Relaxed structures from a DFT study of these cases:
- atomic P on the Ni/Si-terminated NiSi(111) surface; axes b < a < c, 1.3 P atoms/nm²
- subsurface interstitial P under the Ni/Si-terminated NiSi(111) surface; axes b < a < c, 1.3 P atoms/nm²
- inward diffusion of P at the Ni/Si-terminated NiSi(111) surface; axes b < a < c, 1.3 P atoms/nm²
- outward diffusion of P at the Ni/Si-terminated NiSi(111) surface; axes b < a < c, 1.3 P atoms/nm²
- the transition state for diffusion of P into the Ni/Si-terminated NiSi(111) surface; axes b < a < c, 1.3 P atoms/nm²

They can include metastable forms, forms that only their symmetry keeps from distorting, and reference structures, such as a clean host or a free molecule. Many lattices were held, and may come from another functional. Learned potentials proposed many of the starting structures, and made any amorphous part.

A slab (36 Ni, 1 P and 40 Si atoms), relaxed in rev-vdW-DF2 with the first 26 atoms held:
77
Lattice="10.154 0 0 -0.47 7.5943 0 0 0 24.3" pbc="T T F"
Si 8.977 0.833 5.5
Si 3.665 4.63 5.5
Ni 1.128 0.699 5.714
Ni 5.97 4.496 5.714
Si 5.958 2.223 5.849
Si 0.646 6.02 5.849
Si 3.379 1.497 5.925
Si 8.221 5.294 5.925
Ni 8.209 3.022 6.06
Ni 2.897 6.819 6.06
Si 0.36 2.887 6.274
Si 5.202 6.684 6.274
Ni 7.278 0.711 7.01
Ni 1.966 4.508 7.01
Ni 4.285 3.147 7.279
Ni 9.127 6.944 7.279
Si 1.049 0.97 8.015
Si 5.891 4.768 8.015
Ni 3.354 0.836 8.229
Ni 8.196 4.633 8.229
Si 5.605 1.635 8.44
Si 8.184 2.361 8.365
Si 0.293 5.432 8.44
Si 2.872 6.158 8.365
Ni 0.281 3.159 8.575
Ni 5.123 6.956 8.575
Si 2.583 3.02 8.769
Si 7.429 6.822 8.778
Ni 4.193 4.645 9.544
Ni 9.503 0.858 9.558
Ni 6.507 3.293 9.813
Ni 1.181 7.09 9.808
Si 3.238 1.142 10.521
Si 8.094 4.929 10.529
Ni 5.56 1.004 10.726
Ni 0.256 4.792 10.762
Si 0.217 2.521 10.903
Si 2.51 5.572 10.932
Si 5.077 6.323 10.868
Si 7.809 1.769 10.991
Ni 2.464 3.297 11.089
Ni 7.318 7.097 11.098
Si 4.789 3.177 11.309
Si 9.631 6.971 11.322
Ni 1.538 1.012 12.049
Ni 6.385 4.818 12.044
Ni 8.695 3.458 12.308
Ni 3.398 7.253 12.254
Si 5.468 1.307 13.034
Si 0.135 5.055 13.087
Ni 2.429 4.933 13.211
Ni 7.778 1.15 13.32
Si 2.399 2.673 13.422
Si 4.666 5.724 13.442
Si 7.271 6.474 13.432
Si 10.002 1.939 13.528
Ni 4.674 3.464 13.601
Ni 9.534 7.251 13.608
Si 6.991 3.342 13.798
Si 1.709 7.114 13.769
Ni 3.758 1.187 14.524
Ni 8.604 4.975 14.605
Ni 5.525 7.411 14.75
Ni 0.747 3.591 14.915
Si 2.297 5.191 15.616
Si 7.435 1.402 15.732
Ni 4.657 5.174 15.703
Ni 9.901 1.292 15.767
Si 9.637 6.553 15.918
Si 2.113 2.111 16.035
Si 4.515 2.939 15.972
Ni 6.729 3.621 16.011
Si 6.861 5.917 15.993
Ni 1.525 7.444 15.965
Si 3.758 7.194 16.235
Si 8.995 3.381 16.272
P 7.973 7.516 17.271

A slab (36 Ni, 1 P and 40 Si atoms), relaxed in rev-vdW-DF2 with the first 26 atoms held:
77
Lattice="10.154 0 0 -0.47 7.5943 0 0 0 24.3" pbc="T T F"
Si 8.977 0.833 5.5
Si 3.665 4.63 5.5
Ni 1.128 0.699 5.714
Ni 5.97 4.496 5.714
Si 5.958 2.223 5.849
Si 0.646 6.02 5.849
Si 3.379 1.497 5.925
Si 8.221 5.294 5.925
Ni 8.209 3.022 6.06
Ni 2.897 6.819 6.06
Si 0.36 2.887 6.274
Si 5.202 6.684 6.274
Ni 7.278 0.711 7.01
Ni 1.966 4.508 7.01
Ni 4.285 3.147 7.279
Ni 9.127 6.944 7.279
Si 1.049 0.97 8.015
Si 5.891 4.768 8.015
Ni 3.354 0.836 8.229
Ni 8.196 4.633 8.229
Si 5.605 1.635 8.44
Si 8.184 2.361 8.365
Si 0.293 5.432 8.44
Si 2.872 6.158 8.365
Ni 0.281 3.159 8.575
Ni 5.123 6.956 8.575
Si 2.586 3.021 8.778
Si 7.427 6.822 8.771
Ni 4.194 4.649 9.549
Ni 9.506 0.852 9.558
Ni 6.502 3.296 9.809
Ni 1.176 7.092 9.807
Si 3.233 1.135 10.523
Si 8.09 4.94 10.522
Ni 5.556 0.998 10.742
Ni 0.255 4.802 10.749
Si 0.223 2.526 10.893
Si 2.508 5.576 10.935
Si 5.065 6.318 10.889
Si 7.81 1.769 10.952
Ni 2.477 3.298 11.104
Ni 7.307 7.101 11.088
Si 4.797 3.174 11.31
Si 9.628 6.982 11.34
Ni 1.531 1.023 12.062
Ni 6.392 4.816 12.052
Ni 8.693 3.449 12.268
Ni 3.381 7.255 12.269
Si 5.47 1.262 13.068
Si 0.124 5.083 13.051
Ni 2.426 4.921 13.212
Ni 7.783 1.143 13.261
Si 2.434 2.661 13.438
Si 7.244 6.49 13.409
Si 10.001 1.958 13.496
Si 4.675 5.75 13.492
Ni 4.677 3.473 13.586
Ni 9.543 7.257 13.657
Si 6.978 3.292 13.782
Si 1.707 7.105 13.797
Ni 8.527 4.932 14.466
Ni 3.778 1.16 14.552
Ni 0.724 3.64 14.876
Ni 5.582 7.397 14.874
Si 7.519 1.422 15.647
Si 2.399 5.157 15.559
Ni 9.934 1.386 15.735
Ni 4.666 5.165 15.763
Si 2.098 2.05 16.038
Si 4.525 2.904 15.954
Ni 6.744 3.63 15.99
Si 6.932 5.899 16.022
Si 9.211 6.747 15.988
Ni 1.41 7.381 15.988
Si 9.007 3.404 16.309
Si 3.712 7.227 16.31
P 0.491 5.149 16.916

A slab (36 Ni, 1 P and 40 Si atoms), relaxed in rev-vdW-DF2 with the first 26 atoms held:
77
Lattice="10.154 0 0 -0.47 7.5943 0 0 0 24.3" pbc="T T F"
Si 8.977 0.833 5.5
Si 3.665 4.63 5.5
Ni 1.128 0.699 5.714
Ni 5.97 4.496 5.714
Si 5.958 2.223 5.849
Si 0.646 6.02 5.849
Si 3.379 1.497 5.925
Si 8.221 5.294 5.925
Ni 8.209 3.022 6.06
Ni 2.897 6.819 6.06
Si 0.36 2.887 6.274
Si 5.202 6.684 6.274
Ni 7.278 0.711 7.01
Ni 1.966 4.508 7.01
Ni 4.285 3.147 7.279
Ni 9.127 6.944 7.279
Si 1.049 0.97 8.015
Si 5.891 4.768 8.015
Ni 3.354 0.836 8.229
Ni 8.196 4.633 8.229
Si 5.605 1.635 8.44
Si 8.184 2.361 8.365
Si 0.293 5.432 8.44
Si 2.872 6.158 8.365
Ni 0.281 3.159 8.575
Ni 5.123 6.956 8.575
Si 2.587 3.025 8.774
Si 7.426 6.82 8.781
Ni 9.5 0.852 9.55
Ni 4.195 4.655 9.557
Ni 6.502 3.293 9.811
Ni 1.193 7.093 9.799
Si 3.256 1.125 10.525
Si 8.087 4.937 10.521
Ni 0.259 4.794 10.733
Ni 5.562 0.995 10.778
Si 0.219 2.529 10.873
Si 5.074 6.324 10.89
Si 7.802 1.763 10.968
Si 2.505 5.575 10.967
Ni 2.481 3.299 11.089
Ni 7.327 7.097 11.114
Si 4.796 3.171 11.31
Si 9.641 6.959 11.292
Ni 1.543 1.013 12.019
Ni 6.381 4.826 12.044
Ni 8.666 3.456 12.258
Ni 3.388 7.251 12.316
Si 0.134 5.08 13.042
Si 5.436 1.288 13.134
Ni 7.763 1.151 13.305
Ni 2.45 4.941 13.268
Si 10.002 1.94 13.388
Si 2.449 2.651 13.413
Si 7.244 6.465 13.448
Si 4.697 5.751 13.509
Ni 4.659 3.477 13.576
Ni 9.511 7.242 13.562
Si 6.976 3.343 13.815
Si 1.67 7.126 13.781
Ni 8.601 4.954 14.558
Ni 3.753 1.237 14.743
Ni 0.74 3.59 14.734
Ni 5.557 7.421 14.903
Ni 9.847 1.302 15.553
Si 7.519 1.442 15.677
Si 2.313 5.245 15.667
Ni 4.672 5.148 15.751
Si 4.803 2.892 15.904
Si 9.36 6.68 15.944
Si 1.9 1.99 15.987
Si 6.953 5.952 16.036
Ni 1.389 7.367 15.97
Ni 6.895 3.679 16.057
Si 9.185 3.386 16.272
Si 3.707 7.181 16.369
P 1.267 3.837 17.131

A slab (36 Ni, 1 P and 40 Si atoms), relaxed in rev-vdW-DF2 with the first 26 atoms held:
77
Lattice="10.154 0 0 -0.47 7.5943 0 0 0 24.3" pbc="T T F"
Si 8.977 0.833 5.5
Si 3.665 4.63 5.5
Ni 1.128 0.699 5.714
Ni 5.97 4.496 5.714
Si 5.958 2.223 5.849
Si 0.646 6.02 5.849
Si 3.379 1.497 5.925
Si 8.221 5.294 5.925
Ni 8.209 3.022 6.06
Ni 2.897 6.819 6.06
Si 0.36 2.887 6.274
Si 5.202 6.684 6.274
Ni 7.278 0.711 7.01
Ni 1.966 4.508 7.01
Ni 4.285 3.147 7.279
Ni 9.127 6.944 7.279
Si 1.049 0.97 8.015
Si 5.891 4.768 8.015
Ni 3.354 0.836 8.229
Ni 8.196 4.633 8.229
Si 5.605 1.635 8.44
Si 8.184 2.361 8.365
Si 0.293 5.432 8.44
Si 2.872 6.158 8.365
Ni 0.281 3.159 8.575
Ni 5.123 6.956 8.575
Si 2.585 3.025 8.774
Si 7.429 6.819 8.774
Ni 9.509 0.848 9.548
Ni 4.191 4.651 9.558
Ni 6.489 3.294 9.812
Ni 1.192 7.093 9.81
Si 3.247 1.144 10.522
Si 8.081 4.935 10.515
Ni 5.563 1.004 10.749
Ni 0.244 4.793 10.747
Si 7.821 1.768 10.918
Si 0.217 2.524 10.884
Si 5.077 6.315 10.891
Si 2.496 5.565 10.964
Ni 2.464 3.3 11.1
Ni 7.319 7.097 11.101
Si 4.777 3.184 11.339
Si 9.64 6.964 11.314
Ni 1.542 1.021 12.039
Ni 6.389 4.803 12.065
Ni 8.674 3.444 12.273
Ni 3.379 7.254 12.279
Si 5.415 1.277 13.05
Si 0.152 5.071 13.068
Ni 7.733 1.159 13.228
Ni 2.462 4.937 13.282
Si 2.443 2.67 13.435
Si 7.251 6.499 13.421
Si 10.012 1.945 13.464
Si 4.687 5.753 13.454
Ni 9.52 7.265 13.597
Ni 4.733 3.469 13.669
P 7.022 3.293 13.765
Si 1.685 7.132 13.788
Ni 8.554 4.94 14.5
Ni 3.757 1.173 14.604
Ni 0.691 3.604 14.846
Ni 5.541 7.422 14.825
Si 7.662 1.307 15.62
Si 2.144 5.234 15.641
Ni 9.919 1.372 15.725
Ni 4.56 5.223 15.697
Ni 6.647 3.577 15.885
Si 1.999 2.109 16.031
Si 4.23 3.062 16.044
Si 6.882 5.844 16.004
Si 9.281 6.695 15.954
Ni 1.35 7.426 15.981
Si 8.966 3.432 16.288
Si 3.623 7.17 16.361
Si 5.63 1.344 16.874

A slab (36 Ni, 1 P and 40 Si atoms), relaxed in rev-vdW-DF2 with the first 26 atoms held:
77
Lattice="10.154 0 0 -0.47 7.5943 0 0 0 24.3" pbc="T T F"
Si 8.977 0.833 5.5
Si 3.665 4.63 5.5
Ni 1.128 0.699 5.714
Ni 5.97 4.496 5.714
Si 5.958 2.223 5.849
Si 0.646 6.02 5.849
Si 3.379 1.497 5.925
Si 8.221 5.294 5.925
Ni 8.209 3.022 6.06
Ni 2.897 6.819 6.06
Si 0.36 2.887 6.274
Si 5.202 6.684 6.274
Ni 7.278 0.711 7.01
Ni 1.966 4.508 7.01
Ni 4.285 3.147 7.279
Ni 9.127 6.944 7.279
Si 1.049 0.97 8.015
Si 5.891 4.768 8.015
Ni 3.354 0.836 8.229
Ni 8.196 4.633 8.229
Si 5.605 1.635 8.44
Si 8.184 2.361 8.365
Si 0.293 5.432 8.44
Si 2.872 6.158 8.365
Ni 0.281 3.159 8.575
Ni 5.123 6.956 8.575
Si 2.596 3.033 8.799
Si 7.434 6.844 8.808
Ni 9.49 0.888 9.53
Ni 4.207 4.655 9.575
Ni 6.451 3.268 9.827
Ni 1.219 7.095 9.797
Si 7.988 4.841 10.39
Si 3.281 1.164 10.551
Ni 5.581 1.017 10.801
Ni 0.236 4.823 10.804
Si 0.309 2.528 10.916
Si 2.532 5.599 10.919
Si 5.117 6.331 10.911
Si 7.824 1.791 10.969
Ni 2.503 3.319 11.138
Ni 7.366 7.108 11.167
Si -0.361 7.407 11.329
Si 4.816 3.218 11.41
Ni 1.689 1.097 12.239
Ni 6.459 4.874 12.163
Ni 8.755 3.449 12.313
Ni 3.458 7.276 12.294
P 8.84 5.678 12.383
Si 5.486 1.289 13.162
Ni 2.642 4.996 13.163
Ni 7.827 1.203 13.266
Si 0.483 4.674 13.444
Si 2.459 2.776 13.602
Si 4.731 5.805 13.626
Si -0.112 2.013 13.677
Ni 4.722 3.496 13.703
Si 7.081 6.644 13.749
Si 1.745 7.039 13.838
Ni 9.577 7.34 13.762
Si 7.014 3.266 13.878
Ni 3.708 1.144 14.567
Ni 8.581 5.009 14.566
Ni 5.478 7.423 15.155
Ni 0.716 3.522 15.317
Si 7.516 1.385 15.757
Si 2.248 5.137 15.763
Ni 4.563 5.138 15.843
Ni 9.848 1.355 15.892
Ni 6.609 3.571 16.039
Ni 1.272 7.316 16.006
Si 4.406 2.887 16.065
Si 9.182 6.741 16.148
Si 2.109 1.95 16.214
Si 6.894 5.827 16.221
Si 8.845 3.389 16.423
Si 3.528 7.168 16.392

A slab (36 Ni, 1 P and 40 Si atoms), relaxed in rev-vdW-DF2 with the first 26 atoms held:
77
Lattice="10.154 0 0 -0.47 7.5943 0 0 0 24.3" pbc="T T F"
Si 8.977 0.833 5.5
Si 3.665 4.63 5.5
Ni 1.128 0.699 5.714
Ni 5.97 4.496 5.714
Si 5.958 2.223 5.849
Si 0.646 6.02 5.849
Si 3.379 1.497 5.925
Si 8.221 5.294 5.925
Ni 8.209 3.022 6.06
Ni 2.897 6.819 6.06
Si 0.36 2.887 6.274
Si 5.202 6.684 6.274
Ni 7.278 0.711 7.01
Ni 1.966 4.508 7.01
Ni 4.285 3.147 7.279
Ni 9.127 6.944 7.279
Si 1.049 0.97 8.015
Si 5.891 4.768 8.015
Ni 3.354 0.836 8.229
Ni 8.196 4.633 8.229
Si 5.605 1.635 8.44
Si 8.184 2.361 8.365
Si 0.293 5.432 8.44
Si 2.872 6.158 8.365
Ni 0.281 3.159 8.575
Ni 5.123 6.956 8.575
Si 2.573 3.017 8.781
Si 7.449 6.843 8.811
Ni 9.519 0.882 9.599
Ni 4.181 4.595 9.557
Ni 6.517 3.32 9.83
Ni 1.186 7.106 9.785
Si 3.288 1.179 10.491
Si 8.125 4.937 10.558
Si 5.372 6.17 10.643
Ni 5.62 1.009 10.706
Ni 0.279 4.82 10.787
Si 2.491 5.48 10.848
Si 0.258 2.549 10.93
Si 7.85 1.83 11.012
Ni 2.529 3.266 11.199
Ni 7.426 7.141 11.17
Si 4.861 3.128 11.373
Si 9.716 7.002 11.379
Ni 1.61 1.044 12.084
Ni 6.481 4.818 12.147
P 3.246 7.037 12.284
Ni 8.758 3.498 12.351
Ni 5.405 7.054 12.689
Si 0.217 5.13 13.128
Ni 7.829 1.203 13.347
Ni 2.503 5.018 13.433
Si 5.546 1.463 13.506
Si -0.102 2.033 13.582
Si 2.468 2.688 13.553
Ni 4.676 3.48 13.617
Si 7.433 6.506 13.573
Ni 9.637 7.334 13.676
Si 7.087 3.449 13.952
Si 1.781 7.329 14.05
Si 4.622 5.607 14.212
Ni 8.729 5.042 14.687
Ni 0.825 3.719 14.947
Ni 3.828 1.404 15.057
Ni 5.668 7.514 15.195
Si 7.671 1.544 15.765
Ni 10.038 1.457 15.814
Si 2.41 5.299 15.822
Si 4.797 3.159 16.102
Si 9.5 6.817 16.073
Si 2.038 2.265 16.159
Ni 6.951 3.788 16.195
Si 7.146 6.058 16.228
Ni 1.522 7.52 16.23
Si 9.177 3.479 16.444
Ni 4.867 5.373 16.399
Si 3.794 7.353 16.656

A slab (36 Ni, 1 P and 40 Si atoms), relaxed in rev-vdW-DF2 with the first 26 atoms held:
77
Lattice="10.154 0 0 -0.47 7.5943 0 0 0 24.3" pbc="T T F"
Si 8.977 0.833 5.5
Si 3.665 4.63 5.5
Ni 1.128 0.699 5.714
Ni 5.97 4.496 5.714
Si 5.958 2.223 5.849
Si 0.646 6.02 5.849
Si 3.379 1.497 5.925
Si 8.221 5.294 5.925
Ni 8.209 3.022 6.06
Ni 2.897 6.819 6.06
Si 0.36 2.887 6.274
Si 5.202 6.684 6.274
Ni 7.278 0.711 7.01
Ni 1.966 4.508 7.01
Ni 4.285 3.147 7.279
Ni 9.127 6.944 7.279
Si 1.049 0.97 8.015
Si 5.891 4.768 8.015
Ni 3.354 0.836 8.229
Ni 8.196 4.633 8.229
Si 5.605 1.635 8.44
Si 8.184 2.361 8.365
Si 0.293 5.432 8.44
Si 2.872 6.158 8.365
Ni 0.281 3.159 8.575
Ni 5.123 6.956 8.575
Si 2.585 3.025 8.778
Si 7.429 6.817 8.772
Ni 9.513 0.849 9.547
Ni 4.19 4.654 9.55
Ni 6.494 3.286 9.811
Ni 1.19 7.091 9.805
Si 3.244 1.138 10.518
Si 8.086 4.935 10.516
Ni 0.252 4.797 10.747
Ni 5.572 1.008 10.789
Si 7.835 1.769 10.921
Si 0.222 2.528 10.885
Si 5.075 6.314 10.885
Si 2.503 5.578 10.97
Ni 2.475 3.303 11.109
Ni 7.32 7.088 11.092
Si 4.782 3.192 11.318
Si 9.639 6.969 11.313
Ni 1.534 1.021 12.04
Ni 6.38 4.79 12.042
Ni 8.675 3.449 12.262
Ni 3.405 7.266 12.292
P 5.405 1.305 13.069
Si 0.143 5.068 13.065
Ni 7.68 1.123 13.202
Ni 2.455 4.939 13.275
Si 2.371 2.676 13.438
Si 4.696 5.706 13.447
Si 7.268 6.448 13.413
Si 9.951 1.95 13.482
Ni 4.685 3.431 13.632
Ni 9.513 7.277 13.591
Si 7.014 3.318 13.811
Si 1.67 7.116 13.779
Ni 3.735 1.165 14.53
Ni 8.599 4.963 14.542
Ni 5.544 7.417 14.791
Ni 0.695 3.604 14.86
Si 7.671 1.326 15.599
Si 2.17 5.229 15.648
Ni 9.943 1.37 15.748
Ni 4.576 5.201 15.686
Si 2.034 2.111 16.03
Si 4.283 3.015 16.034
Ni 6.653 3.57 15.987
Si 6.888 5.842 16.007
Si 9.313 6.707 15.957
Ni 1.384 7.429 15.975
Si 8.969 3.422 16.288
Si 3.661 7.192 16.321
Si 5.708 1.316 16.956

A slab (36 Ni, 1 P and 40 Si atoms), relaxed in rev-vdW-DF2 with the first 26 atoms held:
77
Lattice="10.154 0 0 -0.47 7.5943 0 0 0 24.3" pbc="T T F"
Si 8.977 0.833 5.5
Si 3.665 4.63 5.5
Ni 1.128 0.699 5.714
Ni 5.97 4.496 5.714
Si 5.958 2.223 5.849
Si 0.646 6.02 5.849
Si 3.379 1.497 5.925
Si 8.221 5.294 5.925
Ni 8.209 3.022 6.06
Ni 2.897 6.819 6.06
Si 0.36 2.887 6.274
Si 5.202 6.684 6.274
Ni 7.278 0.711 7.01
Ni 1.966 4.508 7.01
Ni 4.285 3.147 7.279
Ni 9.127 6.944 7.279
Si 1.049 0.97 8.015
Si 5.891 4.768 8.015
Ni 3.354 0.836 8.229
Ni 8.196 4.633 8.229
Si 5.605 1.635 8.44
Si 8.184 2.361 8.365
Si 0.293 5.432 8.44
Si 2.872 6.158 8.365
Ni 0.281 3.159 8.575
Ni 5.123 6.956 8.575
Si 2.583 3.019 8.771
Si 7.429 6.822 8.774
Ni 4.192 4.644 9.543
Ni 9.505 0.856 9.565
Ni 6.504 3.293 9.812
Ni 1.172 7.087 9.816
Si 3.235 1.141 10.516
Si 8.091 4.935 10.525
Ni 5.559 1.005 10.729
Ni 0.251 4.796 10.77
Si 0.219 2.523 10.899
Si 2.507 5.569 10.932
Si 5.072 6.323 10.865
Si 7.809 1.77 10.979
Ni 2.464 3.294 11.09
Ni 7.31 7.097 11.091
Si 4.786 3.173 11.306
Si 9.623 6.972 11.352
Ni 1.533 1.007 12.05
Ni 6.378 4.819 12.03
Ni 3.402 7.259 12.244
Ni 8.693 3.464 12.294
Si 5.462 1.304 13.043
Si 0.133 5.047 13.101
Ni 2.436 4.92 13.206
Ni 7.761 1.151 13.293
Si 2.402 2.66 13.424
Si 4.674 5.735 13.434
Si 7.267 6.471 13.428
Si 9.989 1.933 13.504
Ni 4.669 3.465 13.593
Ni 9.546 7.243 13.66
Si 7.001 3.363 13.792
Si 1.724 7.093 13.75
Ni 3.757 1.162 14.529
Ni 8.616 5.015 14.648
Ni 5.525 7.408 14.782
Ni 0.73 3.565 14.896
Si 2.26 5.16 15.606
Si 7.437 1.46 15.691
Ni 4.616 5.152 15.665
Ni 9.89 1.304 15.752
Ni 1.44 7.429 15.933
Si 2.117 2.109 16.024
Si 4.535 2.907 15.958
Ni 6.719 3.647 15.986
Si 6.811 5.909 16.029
P 9.539 6.658 15.994
Si 3.693 7.156 16.233
Si 8.995 3.392 16.282
Si 7.897 7.575 17.406

A slab (36 Ni, 1 P and 40 Si atoms), relaxed in rev-vdW-DF2 with the first 26 atoms held:
77
Lattice="10.154 0 0 -0.47 7.5943 0 0 0 24.3" pbc="T T F"
Si 8.977 0.833 5.5
Si 3.665 4.63 5.5
Ni 1.128 0.699 5.714
Ni 5.97 4.496 5.714
Si 5.958 2.223 5.849
Si 0.646 6.02 5.849
Si 3.379 1.497 5.925
Si 8.221 5.294 5.925
Ni 8.209 3.022 6.06
Ni 2.897 6.819 6.06
Si 0.36 2.887 6.274
Si 5.202 6.684 6.274
Ni 7.278 0.711 7.01
Ni 1.966 4.508 7.01
Ni 4.285 3.147 7.279
Ni 9.127 6.944 7.279
Si 1.049 0.97 8.015
Si 5.891 4.768 8.015
Ni 3.354 0.836 8.229
Ni 8.196 4.633 8.229
Si 5.605 1.635 8.44
Si 8.184 2.361 8.365
Si 0.293 5.432 8.44
Si 2.872 6.158 8.365
Ni 0.281 3.159 8.575
Ni 5.123 6.956 8.575
Si 7.42 6.805 8.725
Si 2.585 3.027 8.779
Ni 9.504 0.85 9.545
Ni 4.188 4.643 9.55
Ni 6.47 3.288 9.81
Ni 1.181 7.093 9.807
Si 3.236 1.168 10.506
Si 8.096 4.922 10.508
Ni 5.544 1.012 10.783
Ni 0.249 4.802 10.779
Si 7.815 1.787 10.908
Si 0.224 2.521 10.881
Si 2.508 5.567 10.929
Si 5.04 6.292 10.947
Ni 7.257 7.109 10.986
Ni 2.468 3.299 11.113
Si 9.627 6.988 11.317
Si 4.784 3.206 11.383
Ni 1.533 1.029 12.044
Ni 6.434 4.772 12.042
Ni 3.348 7.29 12.229
Ni 8.71 3.45 12.272
Si 5.462 1.234 13.139
Si 0.099 5.06 13.116
Si 7.543 6.505 13.113
Ni 7.78 1.1 13.197
Ni 2.373 4.907 13.202
Si 10.018 1.966 13.502
Si 2.471 2.654 13.457
Ni 4.732 3.535 13.713
Ni 9.545 7.288 13.675
Si 7.054 3.127 13.756
Si 1.625 7.136 13.777
Si 3.961 6.21 14.101
P 6.093 5.346 14.409
Ni 3.754 1.045 14.599
Ni 8.53 4.994 14.591
Ni 0.735 3.587 14.892
Ni 5.533 7.409 15.308
Si 7.596 1.384 15.658
Si 2.133 5.2 15.732
Ni 9.921 1.399 15.77
Ni 6.636 3.667 15.912
Si 2.064 2.06 16.043
Ni 4.497 5.107 16.042
Si 9.267 6.752 16.021
Ni 1.305 7.392 15.988
Si 4.427 2.805 16.092
Si 8.941 3.402 16.28
Si 3.532 7.207 16.623
Si 6.961 5.932 16.659

A slab (36 Ni, 1 P and 40 Si atoms), relaxed in rev-vdW-DF2 with the first 26 atoms held:
77
Lattice="10.154 0 0 -0.47 7.5943 0 0 0 24.3" pbc="T T F"
Si 8.977 0.833 5.5
Si 3.665 4.63 5.5
Ni 1.128 0.699 5.714
Ni 5.97 4.496 5.714
Si 5.958 2.223 5.849
Si 0.646 6.02 5.849
Si 3.379 1.497 5.925
Si 8.221 5.294 5.925
Ni 8.209 3.022 6.06
Ni 2.897 6.819 6.06
Si 0.36 2.887 6.274
Si 5.202 6.684 6.274
Ni 7.278 0.711 7.01
Ni 1.966 4.508 7.01
Ni 4.285 3.147 7.279
Ni 9.127 6.944 7.279
Si 1.049 0.97 8.015
Si 5.891 4.768 8.015
Ni 3.354 0.836 8.229
Ni 8.196 4.633 8.229
Si 5.605 1.635 8.44
Si 8.184 2.361 8.365
Si 0.293 5.432 8.44
Si 2.872 6.158 8.365
Ni 0.281 3.159 8.575
Ni 5.123 6.956 8.575
Si 2.583 3.019 8.77
Si 7.428 6.82 8.771
Ni 4.191 4.643 9.543
Ni 9.504 0.857 9.557
Ni 6.504 3.295 9.817
Ni 1.177 7.089 9.811
Si 3.234 1.144 10.517
Si 8.087 4.935 10.529
Ni 5.558 1.002 10.734
Ni 0.246 4.794 10.766
Si 0.214 2.523 10.899
Si 2.502 5.566 10.929
Si 5.068 6.32 10.87
Si 7.809 1.769 10.974
Ni 2.462 3.295 11.093
Ni 7.306 7.098 11.083
Si 4.786 3.17 11.306
Si 9.622 6.975 11.331
Ni 1.528 1.013 12.045
Ni 6.378 4.823 12.053
Ni 3.381 7.254 12.242
Ni 8.689 3.456 12.299
Si 5.458 1.274 13.056
Si 0.118 5.06 13.094
Ni 2.419 4.929 13.212
Ni 7.767 1.145 13.296
Si 2.401 2.662 13.426
Si 4.652 5.741 13.439
Si 7.28 6.48 13.414
Si 9.992 1.939 13.528
Ni 4.662 3.462 13.589
Ni 9.539 7.252 13.629
Si 6.978 3.311 13.779
Si 1.706 7.114 13.763
Ni 3.765 1.175 14.55
Ni 8.582 4.982 14.606
Ni 5.56 7.394 14.815
Ni 0.733 3.599 14.901
Si 2.281 5.197 15.609
Si 7.486 1.476 15.701
Ni 4.646 5.167 15.684
Ni 9.9 1.296 15.768
Si 4.525 2.917 15.949
P 6.831 5.857 15.941
Si 2.084 2.112 16.028
Ni 6.724 3.652 15.98
Si 9.621 6.557 15.958
Ni 1.507 7.446 15.951
Si 9.017 3.403 16.322
Si 3.733 7.182 16.281
Si 7.798 7.448 17.353

A slab (36 Ni, 1 P and 40 Si atoms), relaxed in rev-vdW-DF2 with the first 26 atoms held:
77
Lattice="10.154 0 0 -0.47 7.5943 0 0 0 24.3" pbc="T T F"
Si 8.977 0.833 5.5
Si 3.665 4.63 5.5
Ni 1.128 0.699 5.714
Ni 5.97 4.496 5.714
Si 5.958 2.223 5.849
Si 0.646 6.02 5.849
Si 3.379 1.497 5.925
Si 8.221 5.294 5.925
Ni 8.209 3.022 6.06
Ni 2.897 6.819 6.06
Si 0.36 2.887 6.274
Si 5.202 6.684 6.274
Ni 7.278 0.711 7.01
Ni 1.966 4.508 7.01
Ni 4.285 3.147 7.279
Ni 9.127 6.944 7.279
Si 1.049 0.97 8.015
Si 5.891 4.768 8.015
Ni 3.354 0.836 8.229
Ni 8.196 4.633 8.229
Si 5.605 1.635 8.44
Si 8.184 2.361 8.365
Si 0.293 5.432 8.44
Si 2.872 6.158 8.365
Ni 0.281 3.159 8.575
Ni 5.123 6.956 8.575
Si 2.595 3.033 8.8
Si 7.435 6.844 8.808
Ni 9.493 0.892 9.533
Ni 4.205 4.656 9.575
Ni 6.447 3.265 9.827
Ni 1.218 7.094 9.797
Si 7.992 4.824 10.384
Si 3.281 1.164 10.551
Ni 5.582 1.017 10.803
Ni 0.239 4.827 10.82
Si 0.309 2.533 10.92
Si 2.532 5.602 10.923
Si 5.114 6.33 10.913
Si 7.826 1.797 10.971
Ni 2.506 3.321 11.137
Ni 7.36 7.112 11.161
Si -0.362 7.396 11.328
Si 4.816 3.221 11.412
Ni 1.686 1.098 12.235
Ni 6.466 4.88 12.17
Ni 8.761 3.453 12.323
Ni 3.461 7.281 12.297
P 8.794 5.68 12.375
Si 5.487 1.29 13.165
Ni 2.646 4.995 13.164
Ni 7.832 1.203 13.264
Si 0.476 4.777 13.467
Si 2.455 2.78 13.6
Si 4.73 5.808 13.635
Si -0.108 2.003 13.668
Ni 4.724 3.498 13.705
Si 7.075 6.652 13.769
Si 1.756 7.053 13.845
Ni 9.582 7.32 13.762
Si 7.016 3.263 13.88
Ni 3.713 1.15 14.573
Ni 8.572 5.009 14.577
Ni 5.473 7.428 15.172
Ni 0.718 3.524 15.274
Si 7.524 1.388 15.753
Si 2.249 5.133 15.773
Ni 9.857 1.356 15.887
Ni 4.566 5.138 15.854
Ni 6.618 3.577 16.039
Ni 1.277 7.322 16.016
Si 4.414 2.888 16.066
Si 2.107 1.961 16.206
Si 6.894 5.835 16.236
Si 9.185 6.744 16.161
Si 8.858 3.392 16.42
Si 3.526 7.167 16.403
